Relaxed crystal structures

Rb2Li3In3O7 (P31m), relaxed in r2SCAN:
{"group": "P31m", "cell": {"a": 5.661, "c": 7.2}, "sites": [["Rb", "2b", "1/3", "2/3", 0.494], ["In", "2b", "1/3", "2/3", 0.0162], ["In", "1a", 0, 0, 0.2642], ["Li", "3c", 0.2448, 0, 0.7655], ["O", "1a", 0, 0, 0.5535], ["O", "3c", 0.3534, 0, 0.187], ["O", "3c", 0.6132, 0, 0.8356]]}

K2Li3In3O7 (P31m), relaxed in r2SCAN:
{"group": "P31m", "cell": {"a": 5.638, "c": 7.015}, "sites": [["K", "2b", "1/3", "2/3", 0.494], ["In", "2b", "1/3", "2/3", 0.0181], ["In", "1a", 0, 0, 0.267], ["Li", "3c", 0.2447, 0, 0.7609], ["O", "1a", 0, 0, 0.5594], ["O", "3c", 0.3576, 0, 0.1967], ["O", "3c", 0.6098, 0, 0.8315]]}

Cs2Li3In3O7 (P31m), relaxed in r2SCAN:
{"group": "P31m", "cell": {"a": 5.736, "c": 7.411}, "sites": [["Cs", "2b", "1/3", "2/3", 0.494], ["In", "2b", "1/3", "2/3", 0.0155], ["In", "1a", 0, 0, 0.2595], ["Li", "3c", 0.247, 0, 0.775], ["O", "1a", 0, 0, 0.5444], ["O", "3c", 0.3471, 0, 0.1751], ["O", "3c", 0.6159, 0, 0.8421]]}

Li10Zn2O7 (Amm2), relaxed in r2SCAN:
{"group": "Amm2", "cell": {"a": 3.314, "b": 3.142, "c": 33.291}, "sites": [["Zn", "2b", 0.5, 0, 0.0305], ["Zn", "2a", 0, 0, 0.9462], ["Li", "2b", 0.5, 0, 0.1043], ["Li", "2b", 0.5, 0, 0.1707], ["Li", "2b", 0.5, 0, 0.239], ["Li", "2b", 0.5, 0, 0.3083], ["Li", "2b", 0.5, 0, 0.3799], ["Li", "2a", 0, 0, 0.5951], ["Li", "2a", 0, 0, 0.6672], ["Li", "2a", 0, 0, 0.7366], ["Li", "2a", 0, 0, 0.8051], ["Li", "2a", 0, 0, 0.8715], ["O", "2a", 0, 0, -0.0002], ["O", "2b", 0.5, 0, 0.5692], ["O", "2a", 0, 0, 0.1358], ["O", "2b", 0.5, 0, 0.705], ["O", "2a", 0, 0, 0.2735], ["O", "2b", 0.5, 0, 0.8427], ["O", "2a", 0, 0, 0.4089]]}

Li8Bi2O7 (Cm), relaxed in PBEsol:
{"group": "Cm", "cell": {"a": 6.875, "b": 6.371, "c": 9.295, "beta": 95.62}, "sites": [["Li", "2a", 0.235, 0, 0.203], ["Li", "2a", 0.7568, 0, 0.7677], ["Li", "2a", 0.7891, 0, 0.0096], ["Li", "2a", 0.269, 0, 0.8563], ["Li", "4b", 0.0325, 0.2592, 0.0361], ["Li", "4b", 0.0134, 0.2383, 0.7868], ["Bi", "2a", 0.7916, 0, 0.3125], ["Bi", "2a", 0.327, 0, 0.5479], ["O", "2a", 0.0097, 0, 0.9118], ["O", "2a", 0.544, 0, 0.8998], ["O", "2a", 0.0957, 0, 0.3752], ["O", "4b", 0.8039, 0.227, 0.153], ["O", "4b", 0.2444, 0.2304, 0.6839]]}
